Relaxed structures from a DFT study of the reaction Si-OH + H2O → Si-OH + H2O of one molecule with one Si-OH bond in amorphous SiO2 with one OH group to six Si (modelled as Si36O75H6)

They can include metastable forms, forms that only their symmetry keeps from distorting, and reference structures, such as a clean host or a free molecule. Many lattices were held, and may come from another functional. Learned potentials proposed many of the starting structures, and made any amorphous part.

A cell of the film with the gas or its products, at a minimum along the reaction's path (8 H, 76 O and 36 Si atoms), relaxed in r2SCAN+rVV10:
120
Lattice="11.6697 0.0801 -0.1627 0.0801 11.7104 -0.3259 -0.1618 -0.3244 12.2447" pbc="T T T"
O 9.489 11.745 -0.383
H 11.385 4.406 -0.197
O 7.819 7.004 -0.188
O 0.449 4.955 -0.114
O 1.96 2.807 0.02
O 1.7 8.591 0.173
Si 1.665 1.255 0.308
Si 1.931 4.392 0.289
O 0.086 1.045 0.4
O 9.572 2.621 0.432
Si 5.321 2.606 0.515
O 6.925 2.679 0.651
O 4.833 1.07 0.796
Si 10.241 1.155 0.768
Si 8.193 7.101 1.367
O 4.628 3.532 1.635
O 9.656 6.399 1.623
O 2.374 0.763 1.681
Si 1.328 8.64 1.763
O 2.211 4.661 1.857
O 4.309 10.634 1.89
Si 3.939 0.49 2.033
O 8.355 8.601 2.016
O 0.377 9.928 1.997
O 0.542 7.249 2.1
O 7.006 6.368 2.217
O 10.234 0.898 2.362
Si 3.673 4.486 2.523
O 4.379 5.913 2.635
Si 10.867 6.797 2.653
O 5.29 8.342 2.694
O 2.667 8.735 2.672
H 0.457 10.492 2.779
Si 4.114 9.415 2.937
Si 5.66 6.798 3.006
O 4.286 1.249 3.398
O 11.193 5.476 3.511
Si 8.957 8.823 3.519
O 10.342 7.987 3.625
Si 10.673 1.339 3.85
O 11.003 2.918 3.87
O 3.441 3.764 3.939
O 9.209 10.357 3.902
O 0.365 0.436 4.439
Si 3.84 2.314 4.516
Si 10.691 4.351 4.533
O 4.233 9.961 4.463
O 5.909 6.591 4.599
O 7.96 8.211 4.623
O 7.017 0.001 4.941
O 9.501 1.058 4.93
O 9.106 4.482 4.925
Si 8.65 11.473 4.943
O 2.556 1.743 5.298
O 5.142 2.505 5.429
Si 6.983 7.348 5.543
H 6.326 0.214 5.581
Si 1.422 0.664 5.668
O 2.205 10.966 5.74
O 11.513 4.516 5.927
Si 3.746 10.461 5.919
Si 8.325 4.728 6.336
O 7.775 6.242 6.413
O 8.865 11.041 6.498
O 7.137 3.683 6.588
O 6.271 8.354 6.558
O 4.567 0.015 6.779
Si 5.585 3.287 6.76
O 0.614 1.269 6.909
O 4.64 4.585 6.936
O 3.91 9.298 7.033
O 9.412 4.59 7.54
Si 11.036 4.617 7.467
Si 5.119 8.413 7.68
O 11.07 10.32 7.743
O 2.369 5.745 7.82
Si 9.765 11.285 7.817
O 1.058 8.151 7.872
O 5.402 2.23 7.974
Si 3.958 5.489 8.089
O 4.579 6.964 8.066
Si 4.756 0.777 8.229
O 10.126 1.14 8.174
O 11.508 5.974 8.184
Si -0.062 1.692 8.302
O 11.579 3.366 8.31
Si 1.252 6.671 8.522
Si 0.623 9.504 8.66
O 1.899 10.492 8.732
H 7.349 6.246 8.891
O 3.33 0.904 8.984
O 5.803 9.037 8.994
O 5.75 -0.076 9.152
O 8.992 10.976 9.191
O 4.11 4.65 9.443
H 9.399 5.552 9.378
O 6.713 5.781 9.448
O 0.783 1.146 9.549
Si 2.088 0.213 9.744
Si 5.774 10.383 9.872
O 9.033 6.122 10.07
O 1.562 6.905 10.106
O 0.206 9.127 10.194
H 9.763 6.593 10.545
O 7.912 1.41 10.732
O 4.402 10.292 10.702
O 7.053 10.602 10.837
Si 8.268 -0.179 10.891
Si 4.373 4.392 11.001
Si 7.204 5.504 10.99
Si 0.689 7.868 11.102
O 4.663 2.793 11.297
O 7.979 4.062 11.264
O 2.196 0.096 11.352
O 11.007 7.168 11.421
H 4.218 10.979 11.356
O 5.65 5.186 11.573
O 2.966 4.784 11.728
H 11.233 6.309 11.847
Si 8.006 2.58 11.87

A cell of the film with the gas or its products, at a minimum along the reaction's path (8 H, 76 O and 36 Si atoms), relaxed in r2SCAN+rVV10:
120
Lattice="11.6697 0.0801 -0.1627 0.0801 11.7104 -0.3259 -0.1618 -0.3244 12.2447" pbc="T T T"
O 9.475 11.701 -0.375
O 7.937 6.921 -0.152
O 1.924 2.782 0.007
Si 1.895 4.377 0.227
O 1.605 8.541 0.201
Si 1.657 1.224 0.284
O 0.082 0.975 0.366
Si 5.315 2.567 0.524
O 9.581 2.562 0.479
O 6.919 2.639 0.683
O 4.823 1.04 0.803
Si 10.255 1.091 0.782
Si 8.24 7.049 1.423
O 4.604 3.516 1.611
O 2.356 0.727 1.656
O 9.662 6.302 1.73
O 2.204 4.686 1.782
Si 1.278 8.594 1.796
O 4.283 10.601 1.894
Si 3.917 0.455 2.027
O 8.425 8.562 2.018
O 0.524 7.196 2.15
O 0.319 9.872 2.051
O 6.986 6.362 2.212
O 10.277 0.835 2.374
Si 3.636 4.463 2.495
O 4.372 5.871 2.649
Si 10.88 6.726 2.741
O 5.254 8.315 2.676
O 2.634 8.71 2.679
H 0.412 10.435 2.833
Si 4.082 9.386 2.944
Si 5.639 6.781 3.012
O 4.232 1.213 3.399
Si 8.987 8.793 3.539
O 11.242 5.422 3.602
O 10.344 7.921 3.704
Si 10.69 1.288 3.869
O 11.044 2.861 3.889
O 3.345 3.712 3.887
O 9.25 10.328 3.915
O 0.364 0.371 4.487
Si 3.781 2.289 4.504
O 4.206 9.924 4.474
Si 10.712 4.276 4.591
O 5.884 6.593 4.602
O 7.92 8.223 4.59
O 7.023 -0.044 4.909
O 9.498 1.029 4.934
O 9.117 4.388 4.933
Si 8.651 11.44 4.94
O 2.532 1.711 5.338
O 5.097 2.509 5.389
H 6.328 0.171 5.545
Si 6.995 7.325 5.529
Si 1.409 0.622 5.721
O 2.206 10.932 5.795
Si 3.744 10.41 5.944
O 11.506 4.421 5.998
Si 8.322 4.685 6.333
O 7.816 6.209 6.329
O 8.833 11.012 6.503
O 7.098 3.671 6.56
O 6.309 8.327 6.566
Si 5.549 3.283 6.722
O 4.574 -0.04 6.806
O 4.607 4.59 6.887
O 0.586 1.226 6.957
O 3.932 9.232 7.045
O 9.373 4.52 7.546
Si 10.984 4.574 7.529
Si 5.171 8.387 7.695
O 11.039 10.305 7.761
Si 9.727 11.254 7.825
O 5.353 2.224 7.937
O 2.397 5.78 7.869
O 1.026 8.13 7.897
Si 3.98 5.489 8.074
O 4.68 6.929 8.135
Si 4.707 0.779 8.229
O 10.069 1.111 8.196
Si 11.554 1.742 8.175
O 11.507 5.93 8.196
O 11.536 3.327 8.383
Si 1.221 6.651 8.551
Si 0.597 9.488 8.671
O 1.881 10.475 8.711
O 3.254 0.926 8.935
O 5.872 9.073 8.973
O 5.654 -0.03 9.242
O 9.034 7.774 9.211
O 8.933 10.929 9.197
H 7.911 6.576 9.33
H 8.624 8.643 9.336
O 4.216 4.602 9.392
O 0.711 1.09 9.592
O 7.257 5.864 9.581
Si 2.047 0.199 9.72
Si 5.731 10.381 9.9
H 9.61 7.633 9.992
O 1.5 6.889 10.14
O 0.205 9.156 10.22
O 4.366 10.143 10.707
O 7.923 1.4 10.757
Si 8.243 -0.195 10.911
O 7.013 10.608 10.864
Si 4.357 4.334 10.959
Si 7.163 5.439 11.118
Si 0.606 7.854 11.112
O 2.227 0.082 11.329
O 4.697 2.76 11.289
O 10.849 7.232 11.318
H 3.993 10.829 11.274
O 8.002 4.046 11.377
O 5.602 5.192 11.542
O 2.934 4.725 11.627
H 10.949 6.328 11.669
Si 8.02 2.538 11.928
H 11.205 4.07 11.947
O 0.266 4.623 12.047

A cell of the film with the gas or its products, at a minimum along the reaction's path (8 H, 76 O and 36 Si atoms), relaxed in r2SCAN+rVV10:
120
Lattice="11.6697 0.0801 -0.1627 0.0801 11.7104 -0.3259 -0.1618 -0.3244 12.2447" pbc="T T T"
Si 8.215 2.975 -0.1
O 9.496 0.091 -0.019
O 2.09 2.957 0.019
O 7.831 7.053 0.086
O 1.561 8.449 0.1
Si 2.034 4.561 0.199
O 0.104 1.262 0.338
Si 1.691 1.422 0.289
Si 5.313 2.69 0.598
O 4.783 1.161 0.842
O 9.542 2.609 0.755
O 6.906 2.718 0.825
Si 10.326 1.182 0.851
Si 8.173 7.122 1.644
O 2.316 0.881 1.688
O 4.582 3.649 1.661
Si 1.218 8.636 1.677
O 2.22 4.926 1.76
O 0.301 9.959 1.823
O 9.585 6.348 1.903
O 4.202 10.662 1.852
Si 3.86 0.529 2.041
O 0.41 7.298 2.106
O 8.395 8.635 2.222
O 10.454 0.763 2.402
O 6.949 6.419 2.466
Si 3.569 4.54 2.563
O 5.147 8.335 2.601
O 2.547 8.764 2.599
H 0.35 10.522 2.606
Si 10.865 6.795 2.811
Si 3.994 9.426 2.879
O 4.357 5.862 2.976
Si 5.569 6.885 3.18
O 4.219 1.213 3.437
O 11.378 5.493 3.594
O 11.237 2.879 3.749
Si 9.039 8.901 3.699
O 3.103 3.64 3.814
O 10.355 7.957 3.837
Si 10.86 1.313 3.861
O 9.393 10.435 4.002
O 4.134 9.92 4.425
O 0.505 0.386 4.521
Si 3.751 2.329 4.495
Si 10.858 4.264 4.48
O 9.254 4.353 4.769
O 5.803 6.962 4.778
O 7.958 8.482 4.809
O 7.17 0.188 4.936
O 9.658 1.153 4.937
Si 8.784 11.594 4.976
O 5.095 2.739 5.24
O 2.651 1.694 5.476
H 6.431 0.089 5.551
Si 7.066 7.461 5.654
Si 1.494 0.625 5.797
O 11.61 4.338 5.915
Si 3.786 10.366 5.939
O 2.25 10.925 5.917
Si 8.413 4.672 6.125
O 7.945 6.204 6.112
O 7.173 3.684 6.322
O 8.926 11.2 6.549
Si 5.621 3.371 6.619
O 4.667 -0.101 6.741
O 4.738 4.706 6.886
O 6.532 8.27 6.92
O 0.623 1.292 6.962
O 4.049 9.166 7
O 9.43 4.504 7.388
Si 11.047 4.614 7.404
O 5.385 2.221 7.738
O 2.438 5.873 7.753
O 1.086 8.249 7.837
Si 5.223 8.389 7.843
O 11.119 10.453 7.78
O 11.507 6.052 7.941
Si 9.819 11.42 7.874
Si 4.814 0.775 8.125
Si 3.998 5.52 8.068
O 10.177 1.274 8.273
O 4.714 6.939 8.308
Si 0.004 1.787 8.358
Si 1.234 6.733 8.412
O -0.038 3.39 8.546
Si 0.647 9.571 8.678
O 1.945 10.523 8.817
O 3.407 0.893 8.924
H 7.852 4.264 8.931
O 5.868 0.036 9.097
O 6.999 3.84 9.121
H 7.187 2.897 9.242
O 5.733 9.156 9.154
O 9.024 11.13 9.239
O 4.081 4.543 9.341
O 0.897 1.243 9.564
Si 2.174 0.266 9.763
O 7.942 6.144 9.841
Si 5.819 10.569 9.903
O 1.403 6.849 10.026
H 8.614 6.832 9.958
O 0.163 9.131 10.164
O 4.455 10.638 10.739
O 8.004 1.575 10.893
Si 4.472 4.426 10.888
O 7.093 10.778 10.879
Si 8.337 -0.041 10.961
Si 0.514 7.797 11.03
H 0.15 4.498 11.063
Si 7.335 5.57 11.236
O 10.738 7.228 11.241
O 4.82 2.884 11.334
O 5.726 5.373 11.261
O 2.238 0.23 11.374
H 4.396 11.321 11.424
O 8.095 4.189 11.684
O 3.142 4.887 11.688
H 10.796 6.443 11.809
O 0.431 4.79 11.942

A cell of the film after the reaction, with the volatile product taken out (6 H, 75 O and 36 Si atoms), relaxed in r2SCAN+rVV10:
117
Lattice="11.6697 0.0801 -0.1627 0.0801 11.7104 -0.3259 -0.1618 -0.3244 12.2447" pbc="T T T"
O 9.559 11.765 -0.324
O 7.997 7.001 -0.131
O 2.011 2.9 -0.025
Si 1.979 4.493 0.207
O 1.631 8.616 0.22
Si 1.697 1.358 0.311
O 0.125 1.13 0.417
Si 5.355 2.657 0.521
O 9.588 2.618 0.61
O 6.949 2.729 0.721
O 4.848 1.126 0.783
Si 10.306 1.168 0.849
Si 8.286 7.153 1.444
O 4.621 3.612 1.585
O 2.394 0.897 1.703
O 2.239 4.812 1.768
O 9.694 6.392 1.777
Si 1.304 8.677 1.81
O 4.28 10.7 1.886
Si 3.948 0.56 2.029
O 8.476 8.668 2.031
O 0.347 9.957 2.068
O 7.022 6.48 2.23
O 0.552 7.28 2.184
O 10.343 0.871 2.433
Si 3.669 4.565 2.482
O 4.418 5.963 2.656
O 5.277 8.423 2.68
O 2.658 8.794 2.697
Si 10.912 6.817 2.782
Si 4.097 9.487 2.945
H 0.425 10.503 2.862
Si 5.67 6.893 3.022
O 4.346 1.315 3.379
Si 9.03 8.905 3.553
O 11.282 5.52 3.654
O 10.371 8.014 3.742
Si 10.74 1.366 3.913
O 11.088 2.943 3.903
O 3.386 3.795 3.864
O 9.309 10.434 3.939
O 0.411 0.461 4.544
Si 3.862 2.381 4.478
O 4.221 10.038 4.47
Si 10.751 4.349 4.609
O 5.909 6.718 4.617
O 7.937 8.361 4.596
O 7.078 0.052 4.982
O 9.545 1.129 4.979
O 9.154 4.46 4.95
Si 8.711 11.529 4.986
O 2.624 1.778 5.304
O 5.174 2.62 5.363
Si 7.024 7.454 5.535
H 6.374 0.155 5.636
Si 1.481 0.738 5.745
O 2.246 11.042 5.852
O 11.521 4.472 6.034
Si 3.78 10.503 5.954
Si 8.349 4.8 6.324
O 7.873 6.333 6.309
O 8.919 11.089 6.54
O 7.121 3.81 6.593
O 6.352 8.435 6.6
Si 5.578 3.377 6.715
O 4.636 0.038 6.804
O 4.597 4.657 6.866
O 0.708 1.433 6.966
O 3.957 9.308 7.034
O 9.382 4.675 7.578
Si 11.005 4.674 7.554
Si 5.187 8.469 7.707
O 11.143 10.395 7.762
Si 9.832 11.345 7.848
O 5.401 2.31 7.922
O 2.41 5.833 7.921
O 1.108 8.216 7.932
Si 4.001 5.557 8.068
O 4.706 6.994 8.103
Si 4.808 0.845 8.231
O 10.186 1.202 8.179
O 11.517 6.046 8.195
Si -0.015 1.781 8.358
O 11.54 3.449 8.456
Si 1.251 6.737 8.59
Si 0.675 9.573 8.712
O 1.962 10.549 8.776
O 3.388 0.961 9.004
O 5.821 9.137 9.02
H 8.234 5.708 9.116
O 5.833 0.036 9.165
O 9.079 11.055 9.236
O 4.293 4.673 9.375
O 0.844 1.213 9.584
O 7.407 5.88 9.587
Si 2.149 0.272 9.777
Si 5.838 10.491 9.883
O 1.483 6.942 10.183
O 0.231 9.218 10.235
O 4.472 10.444 10.726
O 8.008 1.475 10.821
Si 8.354 -0.125 10.943
Si 4.454 4.423 10.942
O 7.119 10.677 10.852
Si 7.275 5.498 11.149
H -0.034 4.377 11.233
Si 0.588 7.92 11.155
O 4.793 2.851 11.272
O 2.24 0.17 11.386
O 8.096 4.111 11.435
O 10.838 7.34 11.407
H 4.357 11.12 11.408
O 5.696 5.304 11.497
O 3.054 4.822 11.637
H 10.91 6.504 11.895
Si 8.081 2.602 12
O 0.365 4.757 12.028

A cell of the film after the reaction, with the volatile product taken out (6 H, 75 O and 36 Si atoms), relaxed in r2SCAN+rVV10:
117
Lattice="11.6697 0.0801 -0.1627 0.0801 11.7104 -0.3259 -0.1618 -0.3244 12.2447" pbc="T T T"
O 9.56 11.768 -0.325
O 8.003 7.001 -0.123
O 2.023 2.89 -0.022
Si 1.982 4.484 0.206
O 1.631 8.614 0.211
Si 1.701 1.35 0.314
O 0.127 1.132 0.42
Si 5.357 2.658 0.522
O 9.59 2.62 0.609
O 6.951 2.729 0.722
O 4.848 1.128 0.784
Si 10.306 1.169 0.849
Si 8.291 7.148 1.453
O 4.624 3.615 1.586
O 2.396 0.884 1.704
O 2.24 4.81 1.765
O 9.697 6.388 1.789
Si 1.309 8.673 1.803
O 4.293 10.698 1.888
Si 3.953 0.557 2.031
O 8.479 8.662 2.043
O 0.352 9.953 2.061
O 7.023 6.473 2.233
O 0.56 7.274 2.177
O 10.341 0.868 2.433
Si 3.669 4.565 2.483
O 4.418 5.963 2.661
O 5.284 8.42 2.688
O 2.665 8.792 2.687
Si 10.923 6.816 2.784
Si 4.103 9.485 2.945
H 0.425 10.494 2.86
Si 5.673 6.888 3.026
O 4.344 1.314 3.382
Si 9.04 8.897 3.563
O 11.292 5.522 3.661
O 10.392 8.02 3.741
Si 10.735 1.366 3.912
O 11.079 2.944 3.898
O 3.383 3.794 3.864
O 9.307 10.428 3.948
O 0.407 0.463 4.548
Si 3.858 2.381 4.48
O 4.218 10.035 4.471
Si 10.752 4.35 4.611
O 5.916 6.709 4.62
O 7.96 8.334 4.608
O 7.073 0.044 4.974
O 9.539 1.128 4.977
O 9.157 4.47 4.953
Si 8.705 11.529 4.986
O 2.621 1.778 5.307
O 5.17 2.621 5.366
Si 7.028 7.442 5.543
H 6.369 0.168 5.624
Si 1.478 0.737 5.748
O 2.244 11.04 5.851
O 11.526 4.457 6.035
Si 3.78 10.503 5.955
Si 8.352 4.791 6.333
O 7.859 6.319 6.334
O 8.909 11.096 6.542
O 7.13 3.789 6.593
O 6.353 8.435 6.595
Si 5.581 3.376 6.717
O 4.633 0.041 6.804
O 4.614 4.668 6.868
O 0.708 1.426 6.973
O 3.961 9.312 7.037
O 9.39 4.663 7.579
Si 11.012 4.665 7.555
Si 5.194 8.474 7.707
O 11.134 10.393 7.759
Si 9.825 11.348 7.848
O 5.39 2.313 7.925
O 2.42 5.837 7.912
O 1.101 8.213 7.921
Si 4.011 5.563 8.069
O 4.712 7.001 8.11
Si 4.801 0.846 8.233
O 10.183 1.203 8.182
O 11.524 6.041 8.189
Si -0.016 1.776 8.364
O 11.548 3.445 8.463
Si 1.256 6.736 8.581
Si 0.665 9.568 8.706
O 1.953 10.542 8.775
O 3.38 0.955 9.004
O 5.838 9.144 9.014
H 8.237 5.784 9.132
O 5.828 0.042 9.169
O 9.072 11.056 9.236
O 4.297 4.678 9.377
O 0.838 1.205 9.592
O 7.394 5.89 9.595
Si 2.143 0.264 9.779
Si 5.838 10.494 9.884
O 1.491 6.943 10.173
O 0.22 9.209 10.229
O 4.468 10.429 10.718
O 8.01 1.479 10.82
Si 8.352 -0.12 10.945
Si 4.455 4.424 10.943
O 7.114 10.685 10.857
Si 0.589 7.912 11.147
H -0.038 4.338 11.239
Si 7.273 5.502 11.157
O 4.796 2.852 11.272
O 2.24 0.159 11.388
O 8.095 4.114 11.437
O 10.847 7.316 11.4
H 4.332 11.104 11.397
O 5.695 5.306 11.504
O 3.053 4.819 11.634
H 10.934 6.475 11.877
Si 8.082 2.605 12.001
O 0.365 4.737 12.022

A cell of the film with the gas or its products, at a minimum along the reaction's path (8 H, 76 O and 36 Si atoms), relaxed in r2SCAN+rVV10:
120
Lattice="11.6697 0.0801 -0.1627 0.0801 11.7104 -0.3259 -0.1618 -0.3244 12.2447" pbc="T T T"
O 7.96 7.009 -0.15
O 9.484 0.066 -0.05
O 2.197 2.721 -0.076
O 1.551 8.484 0.045
Si 2.018 4.311 0.115
O 10.238 9.022 0.211
H 9.884 9.923 0.203
Si 1.726 1.219 0.274
O 0.135 1.167 0.393
Si 5.345 2.612 0.471
O 9.579 2.62 0.574
O 4.831 1.078 0.724
O 6.941 2.667 0.689
Si 10.312 1.185 0.812
Si 8.21 7.085 1.447
O 4.618 3.574 1.535
Si 1.281 8.607 1.643
O 2.399 0.727 1.663
O 2.199 4.696 1.672
O 9.626 6.352 1.778
O 4.357 10.615 1.839
Si 3.972 0.465 1.981
O 0.473 9.976 1.963
O 6.937 6.309 2.127
O 0.533 7.22 2.069
O 8.257 8.557 2.148
O 10.326 0.829 2.381
Si 3.619 4.486 2.428
O 2.681 8.681 2.486
O 4.337 5.891 2.664
Si 10.894 6.812 2.701
O 5.282 8.317 2.658
H 0.645 10.462 2.78
Si 4.087 9.378 2.856
Si 5.639 6.774 2.978
O 4.348 1.241 3.323
O 11.247 5.534 3.627
O 10.422 8.074 3.609
Si 8.988 8.82 3.582
O 11.009 2.93 3.81
O 3.317 3.69 3.79
Si 10.716 1.341 3.861
O 9.159 10.371 3.932
Si 3.861 2.309 4.42
O 4.137 9.916 4.398
O 0.404 0.469 4.498
Si 10.719 4.334 4.55
O 5.956 6.603 4.556
O 8.109 8.129 4.733
O 9.524 1.074 4.921
O 9.133 4.469 4.938
O 7.016 0.135 4.968
Si 8.636 11.521 4.95
O 2.662 1.686 5.284
O 5.181 2.603 5.274
Si 7.021 7.306 5.549
H 6.3 0.116 5.617
Si 1.482 0.679 5.701
O 2.207 10.958 5.791
Si 3.737 10.401 5.888
O 11.521 4.36 5.964
Si 8.344 4.682 6.348
O 7.716 6.157 6.431
O 6.304 8.36 6.513
O 8.835 11.094 6.51
O 7.195 3.585 6.593
O 4.604 -0.064 6.737
Si 5.612 3.291 6.654
O 4.748 4.652 6.805
O 0.745 1.37 6.943
O 3.93 9.229 6.994
Si 11.049 4.597 7.493
O 9.427 4.596 7.561
O 11.084 10.33 7.64
O 2.484 5.8 7.679
O 1.079 8.156 7.711
Si 5.185 8.419 7.662
O 5.295 2.237 7.84
Si 9.808 11.321 7.775
Si 4.053 5.513 7.98
O 10.195 1.168 8.102
O 4.738 6.953 8.129
Si 4.758 0.757 8.162
O -0.066 5.895 8.235
Si 0.004 1.719 8.32
Si 1.333 6.693 8.382
O -0.077 3.31 8.585
Si 0.602 9.456 8.563
O 1.881 10.433 8.71
O 5.864 9.121 8.936
O 3.351 0.813 8.965
O 5.833 0.01 9.096
H 8.299 5.759 9.119
O 9.102 11.054 9.194
O 4.239 4.599 9.29
O 0.824 1.125 9.563
O 7.449 5.891 9.56
Si 2.101 0.135 9.733
Si 5.857 10.465 9.814
O 1.678 6.942 9.951
O 0.108 9.004 10.046
O 4.497 10.389 10.662
O 8.019 1.489 10.771
O 7.135 10.676 10.79
Si 8.357 -0.105 10.879
Si 4.451 4.378 10.857
Si 0.608 7.727 10.941
O 11.003 6.825 10.972
H 0.06 3.904 11.059
Si 7.26 5.504 11.113
O 4.832 2.82 11.214
O 2.173 -0.025 11.339
H 4.374 11.058 11.35
O 8.058 4.112 11.431
O 5.668 5.306 11.387
H 11.211 5.975 11.406
O 3.047 4.737 11.568
H 9.685 8.222 11.709
O 0.368 4.388 11.84
Si 8.064 2.599 11.974

A cell of the film with the gas or its products, at a minimum along the reaction's path (8 H, 76 O and 36 Si atoms), relaxed in r2SCAN+rVV10:
120
Lattice="11.6697 0.0801 -0.1627 0.0801 11.7104 -0.3259 -0.1618 -0.3244 12.2447" pbc="T T T"
O 9.563 11.714 -0.356
O 8.033 6.949 -0.14
O 1.997 2.835 -0.041
Si 1.983 4.427 0.206
O 1.67 8.558 0.226
Si 1.724 1.284 0.286
O 0.153 1.024 0.379
Si 5.385 2.596 0.535
O 9.627 2.566 0.548
O 6.982 2.689 0.714
O 4.902 1.065 0.818
Si 10.33 1.112 0.811
Si 8.307 7.082 1.44
O 4.642 3.544 1.603
O 2.427 0.818 1.669
O 2.247 4.731 1.769
O 9.72 6.329 1.77
Si 1.336 8.618 1.819
O 4.309 10.64 1.907
Si 3.978 0.501 2.04
O 8.496 8.596 2.033
O 0.379 9.898 2.065
O 7.037 6.405 2.21
O 0.577 7.22 2.167
O 10.367 0.831 2.4
Si 3.68 4.5 2.485
O 4.425 5.904 2.642
O 5.305 8.355 2.686
O 2.687 8.734 2.711
Si 10.941 6.752 2.775
H 0.462 10.458 2.849
Si 5.689 6.817 3.011
Si 4.131 9.423 2.96
O 4.307 1.249 3.414
O 11.316 5.457 3.643
Si 9.051 8.826 3.556
O 10.409 7.956 3.731
Si 10.762 1.31 3.889
O 11.111 2.884 3.895
O 3.387 3.746 3.875
O 9.31 10.359 3.937
O 0.433 0.4 4.522
Si 3.843 2.334 4.506
O 4.263 9.965 4.489
Si 10.782 4.293 4.609
O 5.938 6.621 4.6
O 7.974 8.252 4.594
O 7.088 0.004 4.947
O 9.187 4.409 4.947
O 9.566 1.06 4.953
Si 8.718 11.473 4.964
O 2.602 1.753 5.349
O 5.155 2.573 5.39
Si 7.049 7.349 5.529
H 6.39 0.158 5.596
Si 1.481 0.669 5.748
O 2.278 10.982 5.833
O 11.574 4.413 6.022
Si 3.814 10.45 5.964
Si 8.386 4.713 6.341
O 7.876 6.234 6.326
O 8.906 11.042 6.526
O 7.164 3.699 6.573
O 6.364 8.346 6.571
Si 5.611 3.329 6.729
O 4.659 -0.007 6.819
O 4.682 4.647 6.897
O 0.665 1.291 6.98
O 3.999 9.272 7.062
Si 11.046 4.598 7.544
O 9.436 4.555 7.557
Si 5.239 8.425 7.71
O 11.113 10.338 7.783
Si 9.8 11.286 7.847
O 5.408 2.268 7.94
O 2.469 5.809 7.908
O 1.097 8.16 7.922
Si 4.056 5.529 8.097
Si 4.784 0.817 8.242
O 10.145 1.143 8.214
O 11.573 5.956 8.204
O 4.744 6.975 8.172
Si -0.044 1.699 8.365
O -0.085 3.287 8.601
Si 1.285 6.68 8.574
Si 0.667 9.518 8.698
O 1.95 10.502 8.738
O 3.329 0.948 8.949
O 5.957 9.122 8.972
O 9.102 7.831 9.229
O 9.007 10.966 9.219
O 5.741 0.019 9.254
H 8.008 6.609 9.344
H 8.663 8.689 9.324
O 4.314 4.628 9.4
O 0.791 1.125 9.611
O 7.371 5.881 9.594
Si 2.124 0.226 9.742
Si 5.812 10.426 9.907
H 9.648 7.717 10.035
O 1.533 6.905 10.168
O 0.27 9.182 10.243
O 4.44 10.187 10.702
O 8 1.428 10.797
Si 8.324 -0.166 10.939
O 7.089 10.639 10.882
Si 4.467 4.356 10.965
Si 7.271 5.459 11.132
Si 0.656 7.881 11.144
O 4.792 2.778 11.288
H -0.069 4.261 11.286
H 4.074 10.863 11.287
O 2.298 0.115 11.351
O 8.102 4.067 11.399
O 10.879 7.309 11.366
O 5.71 5.212 11.549
O 3.061 4.758 11.647
H 10.923 6.455 11.829
Si 8.098 2.565 11.97
O 0.375 4.709 12.02

A cell of the film with the gas or its products, at a minimum along the reaction's path (8 H, 76 O and 36 Si atoms), relaxed in r2SCAN+rVV10:
120
Lattice="11.6697 0.0801 -0.1627 0.0801 11.7104 -0.3259 -0.1618 -0.3244 12.2447" pbc="T T T"
O 9.565 11.699 -0.385
O 8.012 6.959 -0.152
O 1.927 2.966 -0.016
O 0.545 5.269 -0.025
O 1.633 8.54 0.201
O 0.115 1.089 0.309
Si 1.679 1.408 0.265
Si 1.934 4.56 0.265
Si 5.33 2.64 0.547
O 9.567 2.55 0.567
O 6.928 2.657 0.74
O 4.808 1.114 0.785
Si 10.316 1.111 0.782
Si 8.288 7.119 1.435
O 4.644 3.595 1.635
O 2.343 0.926 1.67
O 2.261 4.781 1.833
O 9.673 6.34 1.772
Si 1.301 8.64 1.794
O 4.211 10.694 1.852
Si 3.883 0.557 2.015
O 8.511 8.652 1.973
O 0.342 9.933 1.98
O 7.013 6.486 2.226
O 0.545 7.272 2.199
O 10.38 0.796 2.36
Si 3.688 4.551 2.528
O 5.263 8.428 2.62
O 4.429 5.956 2.676
O 2.642 8.778 2.693
Si 10.905 6.774 2.754
H 0.4 10.503 2.759
Si 4.08 9.482 2.916
Si 5.661 6.912 3.015
O 4.287 1.287 3.376
Si 9.043 8.899 3.509
O 11.3 5.481 3.608
O 10.339 7.955 3.73
Si 10.774 1.331 3.83
O 11.095 2.908 3.764
O 3.428 3.795 3.922
O 9.374 10.422 3.885
O 4.242 10.031 4.437
O 0.446 0.438 4.481
Si 3.857 2.354 4.497
Si 10.746 4.288 4.519
O 7.893 8.443 4.532
O 5.894 6.782 4.616
O 9.142 4.404 4.837
O 7.135 0.004 4.948
O 9.585 1.12 4.91
Si 8.775 11.513 4.94
O 2.617 1.771 5.331
O 5.188 2.538 5.368
Si 7.052 7.493 5.5
H 6.438 0.176 5.593
Si 1.479 0.704 5.718
O 2.257 11.008 5.812
O 11.502 4.359 5.944
Si 3.796 10.48 5.925
Si 8.362 4.801 6.212
O 7.965 6.359 6.17
O 7.081 3.887 6.498
O 9.018 11.096 6.495
O 6.428 8.426 6.638
Si 5.589 3.341 6.696
O 4.637 0.015 6.795
O 0.663 1.36 6.926
O 4.518 4.542 6.892
O 3.986 9.259 6.975
O 9.374 4.631 7.467
Si 10.995 4.673 7.455
Si 5.198 8.417 7.675
O 11.222 10.435 7.768
Si 9.892 11.364 7.827
O 5.546 2.255 7.901
O 11.498 6.131 7.892
O 2.404 5.83 7.993
O 4.736 6.92 8.004
O 1.21 8.267 7.96
Si 3.986 5.507 8.075
Si 4.868 0.825 8.209
O 10.207 1.228 8.222
Si 0.007 1.816 8.323
O -0.078 3.406 8.527
Si 1.194 6.747 8.537
Si 0.793 9.652 8.692
O 2.068 10.642 8.711
O 3.471 1.051 8.996
O 5.742 9.055 9.043
O 5.85 -0.047 9.134
H 8.216 5.621 9.161
O 9.095 11.027 9.185
O 4.301 4.67 9.409
O 0.906 1.285 9.537
O 7.363 5.806 9.589
Si 2.216 0.365 9.743
Si 5.825 10.427 9.872
O 10.212 5.234 10.233
O 1.206 6.87 10.163
O 0.402 9.352 10.244
H 9.627 4.644 10.739
H 10.166 6.114 10.67
O 7.952 1.413 10.808
O 4.489 10.45 10.757
O 7.147 10.575 10.799
Si 8.346 -0.176 10.89
Si 4.413 4.425 10.981
Si 0.556 8 11.138
H 11.533 4.954 11.224
Si 7.218 5.461 11.158
O 4.769 2.857 11.309
O 2.291 0.261 11.35
O 10.698 7.645 11.399
H 4.412 11.149 11.424
O 8.024 4.049 11.452
O 5.656 5.308 11.547
H 10.043 8.355 11.451
O 3.031 4.849 11.677
Si 8.035 2.525 12.001
